Relaxed structures from a DFT study of Mo on W's site beside an adatom of H in free-standing monolayer 2H-WSe2

They can include metastable forms and reference structures, such as a clean host or a free molecule. Learned potentials proposed many of the starting structures, and made any amorphous part.

A slab (HMoSe72W35, charge +1), relaxed in HSE06:
109
Lattice="19.7233 0 0 -9.8616 17.0809 0 0 0 19" pbc="T T F"
Se 0 1.895 7.829
Se 3.28 1.894 7.788
Se 6.572 1.899 7.763
Se 9.862 1.899 7.755
Se 13.152 1.899 7.764
Se 16.443 1.894 7.789
Se -1.645 4.741 7.777
Se 1.645 4.741 7.777
Se 4.931 4.741 7.763
Se 8.218 4.744 7.754
Se 11.505 4.744 7.754
Se 14.792 4.74 7.764
Se -3.288 7.589 7.756
Se 0 7.587 7.761
Se 3.289 7.59 7.756
Se 6.576 7.59 7.754
Se 9.862 7.591 7.752
Se 13.147 7.59 7.754
Se -4.932 10.437 7.754
Se -1.644 10.437 7.753
Se 1.644 10.437 7.754
Se 4.932 10.437 7.755
Se 8.221 10.44 7.759
Se 11.503 10.44 7.759
Se -6.574 13.286 7.769
Se -3.288 13.286 7.758
Se 0 13.285 7.753
Se 3.288 13.286 7.759
Se 6.574 13.286 7.77
Se 9.862 13.294 7.78
Se -8.226 16.14 7.824
Se -4.93 16.133 7.772
Se -1.643 16.133 7.756
Se 1.644 16.133 7.757
Se 4.93 16.133 7.773
Se 8.226 16.14 7.824
W 6.582 0.001 9.426
W 9.862 0.001 9.418
W 13.142 0.001 9.427
W 4.934 2.848 9.435
W 8.22 2.849 9.419
W 11.503 2.849 9.42
W 14.79 2.848 9.436
W 0 5.698 9.434
W 3.294 5.699 9.427
W 6.577 5.694 9.419
W 9.862 5.694 9.416
W 13.146 5.694 9.419
W 16.429 5.699 9.427
W -1.645 8.541 9.419
W 1.645 8.541 9.419
W 4.933 8.54 9.416
W 8.219 8.539 9.417
W 11.504 8.539 9.417
W 14.791 8.54 9.416
W -6.572 11.381 9.422
W -3.287 11.385 9.417
W 0 11.387 9.415
W 3.287 11.385 9.417
W 6.573 11.38 9.423
W 9.862 11.386 9.429
W -8.209 14.22 9.449
W -4.925 14.231 9.429
W -1.642 14.234 9.418
W 1.642 14.234 9.418
W 4.925 14.231 9.43
W 8.209 14.22 9.45
Mo 0 0.009 9.511
W 1.656 2.861 9.46
W 18.068 2.861 9.46
W -6.557 17.079 9.453
W 6.558 17.079 9.454
Se 3.31 1.903 11.114
Se 6.586 1.9 11.088
Se 9.862 1.899 11.081
Se 13.137 1.9 11.089
Se 16.414 1.904 11.115
Se 8.222 4.747 11.08
Se 11.502 4.747 11.081
Se -1.658 4.781 11.104
Se 1.658 4.781 11.104
Se 4.941 4.753 11.089
Se 14.782 4.753 11.089
Se -3.292 7.601 11.083
Se 0 7.604 11.086
Se 3.292 7.601 11.083
Se 6.577 7.592 11.079
Se 9.862 7.589 11.079
Se 13.147 7.592 11.08
Se -4.927 10.433 11.081
Se -1.642 10.439 11.079
Se 1.642 10.439 11.079
Se 4.927 10.433 11.082
Se 8.216 10.429 11.085
Se 11.507 10.429 11.084
Se -6.553 13.262 11.096
Se -3.277 13.279 11.083
Se 0 13.283 11.079
Se 3.277 13.278 11.084
Se 6.554 13.262 11.097
Se 9.862 13.267 11.107
Se -8.14 16.081 11.122
Se -4.9 16.123 11.1
Se -1.636 16.13 11.083
Se 1.635 16.13 11.083
Se 4.901 16.123 11.101
Se 8.141 16.081 11.122
H 0.002 0.283 11.248
Se 0 2.052 11.167

A slab (HMoSe72W35, charge +1), relaxed in HSE06:
109
Lattice="19.7233 0 0 -9.8616 17.0809 0 0 0 19" pbc="T T F"
Se 6.574 1.9 7.749
Se 4.931 4.744 7.75
Se 8.218 4.745 7.748
Se 6.575 7.591 7.75
Se 9.86 7.591 7.749
Se 13.148 7.591 7.749
Se -4.932 10.439 7.748
Se -1.643 10.438 7.748
Se -3.287 13.286 7.748
Se -1.643 16.133 7.749
Se -0.003 1.893 7.786
Se 3.282 1.899 7.761
Se 9.864 1.9 7.754
Se 13.155 1.895 7.772
Se 16.442 1.888 7.812
Se -1.64 4.744 7.767
Se 1.644 4.743 7.759
Se 11.506 4.742 7.754
Se 14.794 4.742 7.764
Se -3.286 7.59 7.753
Se 0.002 7.591 7.751
Se 3.289 7.591 7.75
Se 1.646 10.438 7.751
Se 4.934 10.439 7.758
Se 8.215 10.44 7.758
Se 11.503 10.439 7.752
Se -6.578 13.288 7.757
Se 0.002 13.286 7.753
Se 3.29 13.284 7.767
Se 6.573 13.289 7.782
Se 9.856 13.29 7.773
Se -8.225 16.139 7.778
Se -4.931 16.133 7.752
Se 1.646 16.133 7.764
Se 4.939 16.133 7.811
Se 8.221 16.132 7.82
W 3.295 -0.001 9.423
W 6.576 0.002 9.412
W 9.856 0.002 9.417
W 13.133 0.003 9.443
W 4.932 2.848 9.414
W 8.217 2.849 9.412
W 11.504 2.848 9.423
W -1.628 2.86 9.448
W 1.644 2.851 9.431
W 14.784 2.858 9.443
W -3.287 5.699 9.423
W 0.005 5.7 9.421
W 3.291 5.695 9.415
W 6.575 5.693 9.411
W 9.86 5.694 9.412
W 13.145 5.697 9.417
W -4.932 8.542 9.412
W -1.642 8.542 9.412
W 1.645 8.54 9.413
W 4.932 8.537 9.415
W 8.218 8.538 9.414
W 11.504 8.539 9.411
W -6.574 11.386 9.414
W -3.287 11.388 9.41
W 0 11.386 9.413
W 3.286 11.381 9.421
W 6.574 11.382 9.43
W 9.863 11.381 9.422
W -8.212 14.236 9.429
W -4.928 14.235 9.414
W -1.644 14.235 9.412
W 1.64 14.231 9.424
W 4.923 14.218 9.448
Mo 0.014 0.007 9.458
W 8.218 14.219 9.455
W 6.583 17.073 9.496
Se 0.02 1.915 11.108
Se 3.298 1.901 11.083
Se 6.576 1.899 11.075
Se 9.853 1.901 11.079
Se 13.132 1.908 11.102
Se 16.434 1.988 11.116
Se 4.935 4.746 11.076
Se 8.217 4.746 11.074
Se -1.635 4.774 11.094
Se 1.652 4.757 11.084
Se 11.499 4.751 11.079
Se 14.784 4.771 11.09
Se -3.287 7.602 11.078
Se 0.002 7.6 11.078
Se 3.289 7.591 11.077
Se 6.576 7.587 11.076
Se 9.862 7.589 11.075
Se 13.147 7.597 11.075
Se -4.929 10.439 11.074
Se -1.645 10.44 11.074
Se 1.638 10.433 11.078
Se 4.927 10.426 11.084
Se 8.221 10.425 11.084
Se 11.511 10.431 11.078
Se -6.563 13.28 11.081
Se -3.285 13.283 11.074
Se -0.009 13.281 11.078
Se 3.266 13.263 11.094
Se 6.567 13.259 11.11
Se 9.884 13.258 11.097
Se -8.183 16.13 11.095
Se -4.919 16.13 11.079
Se -1.649 16.131 11.076
Se 1.616 16.127 11.09
Se 4.847 16.089 11.118
Se 8.358 16.054 11.159
H 6.819 16.928 11.252

A slab (HMoSe72W35, net moment 1 μB), relaxed in HSE06:
109
Lattice="19.7233 0 0 -9.8616 17.0809 0 0 0 19" pbc="T T F"
Se -0.004 1.928 7.234
Se 3.288 1.898 7.25
Se -8.193 16.113 7.234
Se 6.58 1.898 7.254
Se 9.868 1.899 7.266
Se 13.155 1.898 7.281
Se 16.434 1.877 7.304
Se -1.65 4.743 7.276
Se 4.934 4.749 7.254
Se 8.223 4.747 7.263
Se 11.509 4.745 7.273
Se 14.794 4.739 7.283
Se 1.644 4.759 7.252
Se -3.29 7.59 7.274
Se -0.003 7.595 7.265
Se 3.289 7.598 7.261
Se 6.579 7.596 7.266
Se 9.864 7.594 7.273
Se 13.149 7.591 7.277
Se -4.933 10.436 7.274
Se -1.644 10.438 7.269
Se 1.646 10.442 7.268
Se 4.934 10.443 7.272
Se 8.222 10.443 7.281
Se 11.501 10.442 7.283
Se -6.579 13.28 7.276
Se -3.286 13.281 7.265
Se 0.004 13.285 7.268
Se 3.295 13.289 7.278
Se 6.585 13.295 7.303
Se 9.843 13.293 7.304
Se -4.918 16.125 7.252
Se -1.637 16.129 7.261
Se 1.649 16.132 7.272
Se 4.945 16.136 7.303
Se 8.216 16.13 7.33
Mo 0.058 0.034 8.858
W 6.578 0 8.917
W 9.861 0 8.927
W 13.14 0.003 8.943
W 4.933 2.848 8.911
W 8.218 2.847 8.922
W 11.505 2.848 8.935
W 18.079 2.844 8.941
W 1.64 2.858 8.906
W -3.287 5.696 8.939
W 0.004 5.697 8.925
W 3.29 5.696 8.917
W 6.575 5.693 8.922
W 9.862 5.694 8.931
W 13.149 5.693 8.939
W -4.93 8.541 8.938
W -1.643 8.541 8.931
W 1.644 8.541 8.925
W 4.93 8.54 8.927
W 8.219 8.539 8.935
W 11.505 8.54 8.939
W -6.571 11.385 8.939
W -3.286 11.387 8.931
W 0 11.387 8.929
W 3.287 11.387 8.934
W 6.573 11.377 8.943
W -4.926 14.235 8.925
W -1.642 14.234 8.925
W 1.644 14.233 8.934
W 11.502 14.234 8.941
W -6.566 17.072 8.906
W 14.792 2.845 8.952
W 9.86 11.387 8.952
W 4.926 14.231 8.956
W 8.211 14.234 8.992
W 6.571 17.074 8.992
Se 0.015 1.889 10.568
Se 3.286 1.897 10.562
Se 6.57 1.899 10.578
Se 9.855 1.898 10.589
Se 13.139 1.901 10.607
Se 16.441 1.918 10.621
Se -1.635 4.75 10.594
Se 1.65 4.744 10.579
Se 4.93 4.74 10.578
Se 8.214 4.742 10.586
Se 11.501 4.745 10.597
Se 14.792 4.751 10.604
Se -3.283 7.595 10.598
Se 0.003 7.591 10.589
Se 3.287 7.587 10.585
Se 6.571 7.585 10.589
Se 9.86 7.587 10.597
Se 13.15 7.592 10.6
Se -4.926 10.439 10.599
Se -1.642 10.439 10.592
Se 1.641 10.435 10.591
Se 4.923 10.427 10.597
Se 8.216 10.428 10.607
Se 11.511 10.434 10.604
Se -6.566 13.29 10.594
Se -3.286 13.288 10.589
Se -0.004 13.284 10.591
Se 3.275 13.278 10.605
Se 6.556 13.255 10.617
Se 9.881 13.279 10.621
Se -8.218 16.149 10.568
Se -4.928 16.137 10.58
Se -1.647 16.133 10.585
Se 1.63 16.13 10.596
Se 4.896 16.13 10.617
Se 8.135 16.083 10.774
H 7.125 15.501 11.766

A slab (HMoSe72W35, net moment 1 μB), relaxed in HSE06:
109
Lattice="19.7233 0 0 -9.8616 17.0809 0 0 0 19" pbc="T T F"
Se 16.44 1.924 7.233
Se 4.905 16.117 7.231
Se 0.005 1.875 7.305
Se 3.28 1.895 7.284
Se 6.568 1.898 7.271
Se 9.855 1.898 7.26
Se 13.144 1.9 7.251
Se -1.637 4.742 7.275
Se 1.642 4.74 7.284
Se 4.927 4.744 7.276
Se 8.213 4.747 7.268
Se 11.501 4.75 7.259
Se 14.791 4.755 7.255
Se -3.285 7.594 7.268
Se 0.003 7.591 7.276
Se 3.287 7.591 7.279
Se 6.573 7.593 7.276
Se 9.859 7.596 7.27
Se 13.148 7.596 7.266
Se -4.931 10.441 7.272
Se -1.642 10.438 7.272
Se 1.646 10.437 7.276
Se 4.935 10.441 7.282
Se 8.217 10.443 7.281
Se 11.504 10.443 7.275
Se -6.579 13.288 7.281
Se -3.289 13.284 7.272
Se 0 13.282 7.269
Se 3.293 13.281 7.275
Se 6.592 13.29 7.299
Se 9.853 13.298 7.304
Se -8.233 16.136 7.307
Se -4.933 16.129 7.275
Se -1.648 16.13 7.266
Se 1.633 16.127 7.257
Se 8.23 16.128 7.318
W 6.576 -0.001 8.932
W 9.86 0 8.923
W 16.39 0.02 8.856
W -1.64 2.841 8.936
W 4.929 2.846 8.938
W 8.217 2.847 8.927
W 11.502 2.848 8.916
W 14.792 2.854 8.908
W -0.001 5.696 8.94
W 3.288 5.694 8.941
W 6.574 5.693 8.935
W 9.861 5.694 8.927
W 13.148 5.694 8.922
W 16.433 5.694 8.926
W -4.93 8.54 8.93
W -1.643 8.54 8.934
W 1.643 8.541 8.939
W 4.931 8.54 8.94
W 8.218 8.54 8.938
W 11.506 8.54 8.931
W -6.573 11.386 8.938
W -3.286 11.386 8.933
W 0.001 11.387 8.934
W 3.287 11.387 8.939
W 6.577 11.387 8.95
W 9.864 11.381 8.943
W -4.929 14.232 8.938
W -1.643 14.233 8.93
W 1.642 14.236 8.927
W 4.936 14.238 8.936
W -6.566 17.078 8.944
W 3.28 17.078 8.91
W 1.64 2.844 8.951
W -8.209 14.234 8.956
W 8.222 14.241 8.989
Mo 9.862 17.071 8.993
Se -0.006 1.914 10.615
Se 3.292 1.898 10.607
Se 6.579 1.897 10.593
Se 9.865 1.899 10.584
Se 13.15 1.898 10.568
Se 16.425 1.88 10.568
Se -1.652 4.744 10.593
Se 4.933 4.744 10.599
Se 8.221 4.743 10.591
Se 11.506 4.741 10.583
Se 14.789 4.739 10.582
Se 1.643 4.751 10.604
Se -3.289 7.588 10.591
Se -0.003 7.593 10.6
Se 3.287 7.592 10.601
Se 6.576 7.589 10.599
Se 9.864 7.587 10.593
Se 13.15 7.587 10.589
Se -4.927 10.434 10.595
Se -1.643 10.438 10.595
Se 1.641 10.44 10.6
Se 4.927 10.436 10.604
Se 8.221 10.431 10.607
Se 11.512 10.43 10.599
Se -6.562 13.278 10.608
Se -3.281 13.283 10.595
Se 0.002 13.288 10.592
Se 3.284 13.293 10.593
Se 6.555 13.279 10.618
Se 9.878 13.263 10.615
Se -8.189 16.131 10.614
Se -4.918 16.129 10.601
Se -1.638 16.133 10.59
Se 1.646 16.137 10.583
Se 4.937 16.149 10.572
Se 8.306 16.082 10.762
H 9.33 15.49 11.769

A slab (HMoSe72W35, charge -1), relaxed in r2SCAN+rVV10:
109
Lattice="19.7951 0 0 -9.8975 17.143 0 0 0 19" pbc="T T F"
Se -0.003 1.933 7.21
Se 3.3 1.905 7.233
Se 6.605 1.903 7.243
Se 1.649 4.774 7.24
Se 4.951 4.767 7.242
Se -8.225 16.174 7.209
Se -4.938 16.183 7.238
Se 9.906 1.903 7.259
Se 13.207 1.9 7.271
Se 16.499 1.877 7.295
Se -1.656 4.76 7.261
Se 8.254 4.764 7.253
Se 11.555 4.761 7.266
Se 14.853 4.75 7.276
Se -3.301 7.618 7.266
Se -0.003 7.623 7.256
Se 3.299 7.625 7.252
Se 6.602 7.626 7.257
Se 9.901 7.624 7.264
Se 13.199 7.618 7.27
Se -4.949 10.473 7.265
Se -1.649 10.475 7.262
Se 1.652 10.481 7.263
Se 4.95 10.483 7.263
Se 8.25 10.486 7.269
Se 11.542 10.485 7.273
Se -6.603 13.328 7.259
Se -3.296 13.328 7.255
Se 0.006 13.332 7.263
Se 3.309 13.338 7.275
Se 9.876 13.349 7.292
Se 6.607 13.351 7.298
Se -1.643 16.187 7.253
Se 1.657 16.187 7.264
Se 4.969 16.189 7.299
Se 8.227 16.179 7.281
Mo 0.026 0.015 8.82
W 6.599 -0.002 8.909
W 14.846 2.849 8.945
W -1.63 2.851 8.921
W 1.643 2.861 8.89
W 4.95 2.857 8.9
W 8.249 2.856 8.914
W 11.551 2.855 8.929
W -3.295 5.717 8.933
W 0.002 5.716 8.915
W 3.299 5.715 8.909
W 6.598 5.714 8.913
W 9.899 5.714 8.924
W 13.2 5.713 8.933
W -4.946 8.572 8.933
W -1.649 8.572 8.927
W 1.649 8.571 8.921
W 4.947 8.572 8.921
W 8.249 8.574 8.927
W 11.548 8.574 8.932
W -6.593 11.429 8.93
W -3.298 11.428 8.926
W 0 11.428 8.927
W 3.299 11.428 8.933
W 6.594 11.422 8.933
W 9.891 11.432 8.942
W -8.243 14.304 8.918
W -4.946 14.286 8.913
W -1.649 14.284 8.921
W 1.65 14.285 8.933
W -6.597 17.134 8.889
W 0 17.139 8.923
W 3.293 17.141 8.935
W 4.944 14.282 8.96
W 8.229 14.319 8.992
W 6.619 17.108 8.994
Se 0.009 1.866 10.555
Se 3.293 1.9 10.55
Se 6.592 1.904 10.571
Se 9.892 1.904 10.584
Se 13.192 1.901 10.604
Se 16.513 1.916 10.609
Se -1.637 4.756 10.585
Se 1.651 4.751 10.571
Se 4.947 4.755 10.572
Se 8.244 4.759 10.58
Se 11.546 4.761 10.593
Se 14.852 4.762 10.599
Se -3.294 7.621 10.597
Se 0.004 7.614 10.586
Se 3.298 7.612 10.581
Se 6.596 7.614 10.583
Se 9.896 7.618 10.591
Se 13.198 7.62 10.596
Se -4.945 10.479 10.596
Se -1.649 10.476 10.591
Se 1.647 10.471 10.591
Se 4.945 10.467 10.597
Se 8.244 10.473 10.602
Se 11.55 10.48 10.597
Se -6.597 13.346 10.583
Se -3.302 13.338 10.585
Se -0.006 13.333 10.591
Se 3.286 13.325 10.609
Se 6.584 13.317 10.625
Se 9.917 13.341 10.607
Se -8.276 16.216 10.554
Se -4.957 16.195 10.57
Se -1.656 16.192 10.582
Se 1.64 16.189 10.598
Se 4.929 16.184 10.626
Se 8.141 16.127 10.804
H 7.024 15.481 11.791

A slab (HMoSe72W35, charge -1), relaxed in r2SCAN+rVV10:
109
Lattice="19.7951 0 0 -9.8975 17.143 0 0 0 19" pbc="T T F"
Se 9.891 1.904 7.241
Se 13.191 1.906 7.228
Se 16.497 1.923 7.205
Se -1.643 4.758 7.249
Se 11.543 4.766 7.24
Se 14.846 4.77 7.233
Se -3.297 7.622 7.248
Se 13.196 7.623 7.248
Se -0.001 13.329 7.249
Se -1.653 16.187 7.249
Se 1.641 16.185 7.235
Se 4.928 16.18 7.203
Se -0.001 1.88 7.281
Se 3.288 1.897 7.264
Se 6.591 1.902 7.254
Se 1.644 4.751 7.265
Se 4.943 4.759 7.259
Se 8.243 4.763 7.25
Se 0.002 7.618 7.256
Se 3.299 7.619 7.26
Se 6.596 7.623 7.258
Se 9.895 7.625 7.254
Se -4.95 10.479 7.256
Se -1.649 10.475 7.254
Se 1.651 10.474 7.256
Se 4.955 10.485 7.265
Se 8.248 10.485 7.262
Se 11.547 10.483 7.257
Se -6.605 13.336 7.267
Se -3.302 13.332 7.256
Se 3.306 13.33 7.251
Se 6.62 13.346 7.281
Se 9.886 13.356 7.296
Se -8.267 16.188 7.293
Se -4.952 16.185 7.256
Se 8.273 16.178 7.261
W 16.482 -0.001 8.815
W 9.899 -0.002 8.906
W 1.646 2.849 8.934
W 18.128 2.849 8.907
W 4.944 2.853 8.922
W 8.247 2.856 8.912
W 11.544 2.857 8.898
W 14.848 2.858 8.885
W -3.301 5.714 8.906
W -0.004 5.716 8.922
W 3.296 5.713 8.924
W 6.596 5.714 8.919
W 9.897 5.714 8.911
W 13.198 5.712 8.905
W -4.947 8.57 8.914
W -1.649 8.571 8.918
W 1.648 8.572 8.923
W 4.948 8.574 8.924
W 8.247 8.575 8.922
W 11.55 8.573 8.917
W -6.597 11.426 8.926
W -3.297 11.426 8.919
W 0.001 11.428 8.918
W 3.297 11.43 8.922
W 6.605 11.43 8.934
W 9.903 11.423 8.926
W -4.946 14.283 8.926
W -1.647 14.283 8.915
W 1.649 14.286 8.908
W 4.947 14.306 8.909
W -6.591 17.135 8.926
W -3.298 17.138 8.918
W 3.298 17.139 8.887
W -8.237 14.284 8.952
W 8.258 14.332 8.987
Mo 9.874 17.105 8.988
Se 13.202 1.902 10.55
Se 16.49 1.858 10.543
Se 4.982 16.216 10.549
Se -0.017 1.917 10.597
Se 3.299 1.897 10.593
Se 6.601 1.903 10.58
Se 9.903 1.904 10.57
Se 14.848 4.748 10.565
Se -1.661 4.752 10.574
Se 1.643 4.762 10.589
Se 4.948 4.759 10.585
Se 8.251 4.759 10.578
Se 11.55 4.756 10.569
Se -3.3 7.612 10.577
Se -0.004 7.619 10.587
Se 3.298 7.619 10.588
Se 6.599 7.618 10.585
Se 9.9 7.616 10.579
Se 13.199 7.611 10.576
Se -4.944 10.47 10.583
Se -1.648 10.474 10.583
Se 1.648 10.478 10.587
Se 4.946 10.48 10.589
Se 8.253 10.475 10.595
Se 11.552 10.469 10.592
Se -6.582 13.323 10.602
Se -3.292 13.331 10.584
Se 0.005 13.336 10.578
Se 3.303 13.347 10.575
Se 6.579 13.339 10.6
Se 9.91 13.323 10.615
Se -8.228 16.182 10.618
Se -4.939 16.187 10.592
Se -1.642 16.19 10.577
Se 1.661 16.194 10.567
Se 8.361 16.125 10.796
H 9.499 15.494 11.797

A slab (HMoSe72W35, charge -1), relaxed in HSE06:
109
Lattice="19.7233 0 0 -9.8616 17.0809 0 0 0 19" pbc="T T F"
Se -0.004 1.932 7.207
Se 3.29 1.899 7.236
Se 1.644 4.759 7.243
Se -8.19 16.111 7.208
Se -4.918 16.124 7.243
Se 6.581 1.897 7.25
Se 9.869 1.897 7.266
Se 13.158 1.894 7.277
Se 16.438 1.866 7.301
Se -1.651 4.744 7.263
Se 8.223 4.747 7.262
Se 11.511 4.744 7.272
Se 14.797 4.733 7.28
Se 4.934 4.751 7.25
Se -3.29 7.591 7.271
Se -0.003 7.597 7.26
Se 3.288 7.598 7.259
Se 6.577 7.598 7.266
Se 9.864 7.596 7.272
Se 13.149 7.591 7.275
Se -4.932 10.436 7.271
Se -1.644 10.438 7.267
Se 1.646 10.443 7.268
Se 4.932 10.445 7.271
Se 8.22 10.447 7.277
Se 11.498 10.448 7.28
Se -6.579 13.279 7.263
Se -3.284 13.28 7.26
Se 0.005 13.284 7.268
Se 3.296 13.29 7.28
Se 6.585 13.303 7.308
Se 9.835 13.302 7.301
Se -1.637 16.129 7.259
Se 1.651 16.129 7.271
Se 4.952 16.131 7.307
Se 8.199 16.12 7.29
Mo 0.034 0.02 8.803
W 6.575 -0.002 8.912
W 13.142 0 8.938
W -1.627 2.843 8.918
W 4.932 2.847 8.903
W 8.219 2.846 8.919
W 11.509 2.845 8.932
W 14.792 2.839 8.946
W 1.636 2.852 8.888
W -3.283 5.695 8.933
W 0.002 5.696 8.915
W 3.287 5.695 8.912
W 6.574 5.694 8.919
W 9.863 5.694 8.929
W 13.152 5.692 8.935
W -4.929 8.541 8.934
W -1.643 8.541 8.927
W 1.643 8.54 8.923
W 4.928 8.541 8.926
W 8.218 8.543 8.932
W 11.506 8.543 8.935
W -6.571 11.389 8.933
W -3.287 11.387 8.927
W -0.001 11.386 8.928
W 3.285 11.387 8.935
W 6.571 11.38 8.938
W 9.855 11.391 8.946
W -8.214 14.249 8.919
W -4.928 14.234 8.915
W -1.644 14.233 8.923
W 1.643 14.232 8.935
W -6.573 17.071 8.888
W 0 17.078 8.926
W 4.923 14.229 8.962
W 8.198 14.267 9.001
W 6.593 17.046 9
Se 0.009 1.851 10.542
Se 3.277 1.892 10.546
Se -8.254 16.163 10.542
Se 6.567 1.897 10.572
Se 9.856 1.897 10.585
Se 13.145 1.896 10.603
Se 16.456 1.912 10.606
Se -1.63 4.738 10.581
Se 1.643 4.732 10.568
Se 4.927 4.738 10.572
Se 8.214 4.742 10.582
Se 11.504 4.744 10.592
Se 14.798 4.745 10.597
Se -3.283 7.592 10.594
Se 0.002 7.586 10.583
Se 3.284 7.584 10.581
Se 6.571 7.587 10.585
Se 9.861 7.59 10.592
Se 13.15 7.592 10.595
Se -4.928 10.441 10.594
Se -1.644 10.438 10.589
Se 1.64 10.433 10.589
Se 4.925 10.43 10.596
Se 8.214 10.435 10.603
Se 11.509 10.442 10.597
Se -6.574 13.299 10.581
Se -3.291 13.289 10.583
Se -0.007 13.284 10.589
Se 3.272 13.276 10.608
Se 6.557 13.264 10.622
Se 9.884 13.294 10.607
Se -4.942 16.137 10.568
Se -1.651 16.133 10.581
Se 1.634 16.13 10.596
Se 4.906 16.127 10.622
Se 8.102 16.064 10.824
H 7.007 15.432 11.793

A slab (HMoSe72W35, charge -1), relaxed in HSE06:
109
Lattice="19.7233 0 0 -9.8616 17.0809 0 0 0 19" pbc="T T F"
Se 9.854 1.897 7.248
Se 13.142 1.9 7.234
Se 16.438 1.922 7.208
Se 11.501 4.75 7.248
Se 14.792 4.754 7.24
Se 1.635 16.127 7.242
Se 4.906 16.119 7.206
Se -0.001 1.865 7.296
Se 3.275 1.89 7.273
Se 6.566 1.896 7.262
Se -1.637 4.742 7.256
Se 1.638 4.732 7.274
Se 4.924 4.742 7.267
Se 8.212 4.747 7.258
Se -3.285 7.595 7.254
Se 0.002 7.59 7.264
Se 3.287 7.591 7.268
Se 6.572 7.596 7.267
Se 9.858 7.598 7.262
Se 13.147 7.596 7.255
Se -4.933 10.441 7.263
Se -1.643 10.437 7.261
Se 1.646 10.436 7.264
Se 4.938 10.447 7.273
Se 8.218 10.448 7.271
Se 11.504 10.446 7.266
Se -6.581 13.289 7.275
Se -3.291 13.284 7.263
Se -0.001 13.281 7.255
Se 3.293 13.281 7.257
Se 6.6 13.3 7.292
Se 9.849 13.309 7.306
Se -8.242 16.131 7.306
Se -4.936 16.127 7.266
Se -1.648 16.129 7.256
Se 8.25 16.12 7.274
W 16.42 0.002 8.809
W 9.862 -0.001 8.91
W 1.64 2.838 8.94
W 4.925 2.843 8.927
W 8.216 2.846 8.916
W 11.502 2.848 8.901
W 14.794 2.848 8.887
W 18.062 2.841 8.911
W -3.289 5.694 8.909
W -0.004 5.694 8.926
W 3.284 5.692 8.929
W 6.572 5.693 8.923
W 9.861 5.694 8.915
W 13.149 5.692 8.909
W -4.93 8.539 8.918
W -1.644 8.54 8.921
W 1.642 8.541 8.927
W 4.929 8.543 8.928
W 8.217 8.544 8.927
W 11.507 8.542 8.921
W -6.572 11.386 8.93
W -3.285 11.385 8.922
W 0 11.387 8.921
W 3.285 11.39 8.926
W 6.581 11.389 8.939
W 9.866 11.382 8.933
W -4.928 14.231 8.93
W -1.642 14.232 8.918
W 1.643 14.234 8.91
W 4.927 14.254 8.912
W -6.568 17.074 8.933
W -3.286 17.077 8.922
W 3.286 17.077 8.889
W -8.206 14.232 8.958
W 8.231 14.28 8.997
Mo 9.842 17.04 8.999
Se 16.429 1.847 10.54
Se 13.155 1.895 10.548
Se 4.969 16.16 10.545
Se -0.021 1.909 10.597
Se 3.287 1.892 10.596
Se 6.577 1.896 10.581
Se 9.867 1.897 10.57
Se -1.656 4.735 10.574
Se 1.637 4.745 10.59
Se 4.93 4.743 10.586
Se 8.22 4.742 10.578
Se 11.508 4.739 10.569
Se 14.794 4.73 10.564
Se -3.289 7.585 10.577
Se -0.004 7.592 10.587
Se 3.285 7.592 10.588
Se 6.574 7.591 10.586
Se 9.864 7.588 10.58
Se 13.151 7.584 10.576
Se -4.926 10.431 10.584
Se -1.642 10.437 10.583
Se 1.642 10.441 10.587
Se 4.928 10.442 10.59
Se 8.222 10.437 10.597
Se 11.511 10.431 10.592
Se -6.557 13.275 10.603
Se -3.279 13.282 10.584
Se 0.005 13.288 10.578
Se 3.29 13.3 10.575
Se 6.552 13.293 10.6
Se 9.877 13.273 10.617
Se -8.196 16.124 10.617
Se -4.92 16.128 10.592
Se -1.636 16.132 10.577
Se 1.656 16.136 10.566
Se 8.346 16.061 10.815
H 9.469 15.436 11.794
